Relaxed structures: In0.4375Al0.5625As0.75P0.25/In0.0625Ga0.9375As0.875P0.125 on GaAs(110)

Each layer is strained to the substrate's lattice, and an alloy is one quasirandom cell.

Bulk In0.4375Al0.5625As0.75P0.25, strained in its (110) plane (9 Al, 12 As, 7 In and 4 P atoms), relaxed in r2SCAN+rVV10:
32
Lattice="7.9917 0 0 0 11.302 0 0 0 8.3293" pbc="T T T"
As 1.899 4.21 0.941
P 6.087 9.858 0.934
Al 7.91 0.032 1.008
In 4.084 0.089 1.047
In 4.043 5.644 1.004
Al 7.943 5.614 1.014
As 1.919 9.974 1.048
As 6.094 4.083 1.051
As 7.85 1.296 3.135
P 4.111 1.504 3.133
In 1.97 2.824 3.147
As 7.963 6.823 3.127
In 1.95 8.457 3.144
In 6.052 8.55 3.136
Al 5.999 2.861 3.186
As 4.028 6.962 3.235
Al 7.916 0.035 5.233
In 4.081 0.077 5.203
P 6.005 4.182 5.203
Al 4.082 5.588 5.239
Al 7.912 5.584 5.231
As 1.909 9.999 5.199
As 1.992 4.301 5.312
P 6.102 9.877 5.314
Al 6.039 2.9 7.231
As 4.129 7.081 7.171
As 7.963 1.404 7.269
As 4.006 1.609 7.282
Al 1.938 2.85 7.268
As 7.857 6.943 7.282
In 1.958 8.466 7.268
Al 6.043 8.549 7.275

A superlattice of the two layers (18 Al, 52 As, 30 Ga, 16 In and 12 P atoms), relaxed in r2SCAN:
128
Lattice="7.9917 0 0 0 11.302 0 0 0 32.6487" pbc="T T T"
As 1.902 4.158 0.946
Al 7.929 0.034 0.984
In 4.028 5.614 1.028
Al 7.967 5.595 1.03
As 1.908 9.922 0.986
P 6.094 9.873 0.985
In 4.062 0.057 1.05
As 6.096 4.072 1.094
As 7.854 1.267 3.136
P 4.109 1.479 3.136
In 1.944 8.429 3.115
In 1.967 2.796 3.169
Al 6 2.834 3.215
As 7.964 6.784 3.151
In 6.061 8.526 3.156
As 4.031 6.94 3.257
In 4.081 0.046 5.207
Al 7.921 0.009 5.237
P 6.004 4.153 5.228
As 1.908 9.966 5.182
As 1.996 4.274 5.331
Al 4.083 5.564 5.261
Al 7.914 5.551 5.254
P 6.107 9.854 5.332
Al 6.038 2.869 7.248
As 4.131 7.056 7.193
As 7.967 1.378 7.277
As 4.008 1.573 7.295
Al 1.944 2.822 7.285
As 7.855 6.917 7.295
In 1.957 8.438 7.261
Al 6.044 8.525 7.288
Al 7.915 0.003 9.343
As 1.905 4.182 9.287
P 6.09 9.833 9.272
In 4.083 0.058 9.395
As 6.096 4.061 9.389
In 4.044 5.624 9.36
Al 7.95 5.587 9.352
As 1.919 9.941 9.376
As 7.848 1.261 11.472
P 4.111 1.472 11.484
In 1.968 2.785 11.487
Al 5.997 2.825 11.51
As 7.967 6.799 11.461
In 1.946 8.45 11.493
In 6.056 8.532 11.473
As 4.026 6.952 11.591
P 5.995 4.135 13.518
Al 7.914 5.531 13.545
As 1.914 10.005 13.55
Al 7.911 0.034 13.593
In 4.086 0.087 13.586
Al 4.081 5.547 13.575
P 6.094 9.865 13.646
As 2.002 4.253 13.655
As 7.873 6.949 15.541
As 7.965 1.455 15.612
Al 1.98 2.851 15.65
Al 6.008 2.935 15.593
As 4.122 6.973 15.558
In 1.992 8.421 15.578
Al 6.011 8.495 15.57
As 4.019 1.536 15.745
P 6.002 4.33 17.512
Ga 0 0.017 17.622
As 1.992 4.278 17.639
Ga 4.044 5.656 17.614
Ga 7.947 5.659 17.615
As 5.996 9.894 17.599
Ga 3.998 0.01 17.654
As 1.998 9.926 17.685
Ga 1.994 2.852 19.634
In 5.994 2.885 19.577
As 4.003 7.078 19.628
As 7.985 7.086 19.617
Ga 5.996 8.51 19.63
As 0.078 1.367 19.652
As 3.916 1.369 19.661
Ga 1.996 8.503 19.663
As 1.988 4.25 21.647
Ga 0.013 5.701 21.644
As 6.001 9.925 21.642
Ga 0.006 0.048 21.714
Ga 3.987 0.011 21.676
As 6.003 4.327 21.726
Ga 3.983 5.686 21.655
As 1.988 9.903 21.684
Ga 1.949 2.812 23.642
As 0.004 7.099 23.645
As 3.99 7.101 23.641
Ga 5.994 8.506 23.638
P 7.982 1.449 23.656
As 4.005 1.457 23.651
Ga 6.042 2.86 23.682
Ga 1.996 8.491 23.662
P 6.002 4.327 25.546
Ga 0.01 0.045 25.59
Ga 3.981 0.007 25.617
As 1.99 4.253 25.627
Ga 4.028 5.648 25.603
Ga 7.959 5.66 25.623
As 1.988 9.906 25.629
As 5.999 9.925 25.638
As 0.077 1.378 27.642
As 3.913 1.369 27.627
Ga 1.995 2.857 27.638
In 5.989 2.904 27.63
As 4.003 7.064 27.622
As 7.98 7.074 27.636
Ga 1.99 8.485 27.626
Ga 5.996 8.504 27.645
As 1.98 4.27 29.645
As 1.977 9.883 29.645
Ga 3.978 11.287 29.629
Ga 0.009 0.029 29.682
Ga 0.012 5.723 29.679
Ga 3.981 5.708 29.675
As 6.006 9.921 29.652
As 6.006 4.351 29.783
As 3.994 1.491 31.539
P 7.98 1.384 31.641
Ga 1.918 2.783 31.596
As 3.998 7.188 31.614
Ga 6.06 2.79 31.66
As 7.987 7.081 31.714
Ga 1.968 8.517 31.659
Ga 6.024 8.542 31.676
